Relaxed surfaces of Ba2PdSi (P21/m)

Miller indices refer to the conventional cell with roughly a = 10.0 Å, b = 4.7 Å, c = 5.9 Å, beta = 115.2°. A slab's termination, or an adsorbate's site, needn't be the most stable one. Unless it was free, the lattice is the bulk crystal's, which may come from another functional.

A (001) slab (8 Ba, 4 Pd and 4 Si atoms), relaxed in RPBE:
16
Lattice="4.7242 0 0 0 10.2179 0 0 0 24.6326" pbc="T T F"
Ba 3.543 2.674 7.908
Ba 3.543 7.588 7.886
Pd 1.181 0.043 9.053
Si 1.181 5.107 9.149
Si 3.543 0.024 9.919
Pd 3.543 5.154 10
Ba 1.181 7.813 11.11
Ba 1.181 2.483 11.21
Ba 3.543 5.248 13.423
Ba 3.543 10.137 13.523
Pd 1.181 2.577 14.633
Si 1.181 7.707 14.714
Si 3.543 2.625 15.483
Pd 3.543 7.688 15.579
Ba 1.181 0.143 16.747
Ba 1.181 5.057 16.725

A (001) slab with N added as an adsorbate (16 Ba, 1 N, 8 Pd and 8 Si atoms), relaxed in RPBE with the first 16 atoms held:
33
Lattice="9.4485 0 0 0 10.2179 0 0 0 24.6326" pbc="T T F"
Ba 3.543 7.588 6.636
Ba 8.267 7.588 6.636
Ba 3.543 2.674 6.658
Ba 8.267 2.674 6.658
Pd 1.181 0.043 7.803
Pd 5.905 0.043 7.803
Si 1.181 5.107 7.899
Si 5.905 5.107 7.899
Si 3.543 0.024 8.669
Si 8.267 0.024 8.669
Pd 3.543 5.154 8.75
Pd 8.267 5.154 8.75
Ba 1.181 7.813 9.86
Ba 5.905 7.813 9.86
Ba 1.181 2.483 9.96
Ba 5.905 2.483 9.96
Ba 8.267 5.273 12.145
Ba 3.543 5.153 12.221
Ba 3.543 10.157 12.449
Ba 8.267 10.153 12.372
Pd 1.149 2.787 13.423
Pd 5.937 2.787 13.423
Si 1.168 7.743 13.449
Si 5.918 7.743 13.449
Si 3.543 2.6 14.335
Si 8.267 2.714 14.305
Pd 3.543 7.496 14.268
Pd 8.267 7.653 14.332
N 3.543 0.997 15.022
Ba 1.126 5.203 15.528
Ba 5.961 5.203 15.528
Ba 1.273 0.164 15.657
Ba 5.813 0.164 15.657

A (001) slab with N2 added as an adsorbate (16 Ba, 2 N, 8 Pd and 8 Si atoms), relaxed in RPBE with the first 16 atoms held:
34
Lattice="9.4485 0 0 0 10.2179 0 0 0 24.6326" pbc="T T F"
Ba 3.543 7.588 6.636
Ba 8.267 7.588 6.636
Ba 3.543 2.674 6.658
Ba 8.267 2.674 6.658
Pd 1.181 0.043 7.803
Pd 5.905 0.043 7.803
Si 1.181 5.107 7.899
Si 5.905 5.107 7.899
Si 3.543 0.024 8.669
Si 8.267 0.024 8.669
Pd 3.543 5.154 8.75
Pd 8.267 5.154 8.75
Ba 1.181 7.813 9.86
Ba 5.905 7.813 9.86
Ba 1.181 2.483 9.96
Ba 5.905 2.483 9.96
Ba 3.545 5.273 12.152
Ba 8.269 5.253 12.17
Ba 3.545 10.066 12.274
Ba 8.269 10.159 12.332
Pd 1.179 2.578 13.389
Pd 5.918 2.579 13.389
Si 1.219 7.729 13.454
Si 5.872 7.729 13.453
Si 3.548 2.62 14.177
Si 8.272 2.669 14.271
Pd 8.27 7.65 14.282
Pd 3.546 7.686 14.599
Ba 1.158 5.054 15.46
Ba 5.936 5.055 15.46
Ba 1.252 0.107 15.578
Ba 5.841 0.107 15.578
N 3.547 8.197 16.625
N 3.548 9.263 17.131

A (001) slab with N2 added as an adsorbate (16 Ba, 2 N, 8 Pd and 8 Si atoms), relaxed in RPBE with the first 16 atoms held:
34
Lattice="9.4485 0 0 0 10.2179 0 0 0 24.6326" pbc="T T F"
Ba 3.543 7.588 6.636
Ba 8.267 7.588 6.636
Ba 3.543 2.674 6.658
Ba 8.267 2.674 6.658
Pd 1.181 0.043 7.803
Pd 5.905 0.043 7.803
Si 1.181 5.107 7.899
Si 5.905 5.107 7.899
Si 3.543 0.024 8.669
Si 8.267 0.024 8.669
Pd 3.543 5.154 8.75
Pd 8.267 5.154 8.75
Ba 1.181 7.813 9.86
Ba 5.905 7.813 9.86
Ba 1.181 2.483 9.96
Ba 5.905 2.483 9.96
Ba 3.531 5.358 12.105
Ba 8.343 5.33 12.228
Ba 3.562 10.022 12.217
Ba 8.209 10.052 12.34
Pd 5.953 2.478 13.269
Pd 1.156 2.715 13.261
Si 1.213 7.625 13.555
Si 5.876 7.772 13.567
Si 3.553 2.609 13.999
Si 8.279 2.617 14.105
Pd 8.268 7.655 14.345
Pd 3.546 7.655 14.421
Ba 1.243 0.275 15.542
Ba 5.86 4.929 15.517
Ba 5.552 0.596 15.7
Ba 1.536 4.662 15.654
N 3.133 2.015 15.772
N 3.959 3.183 15.776
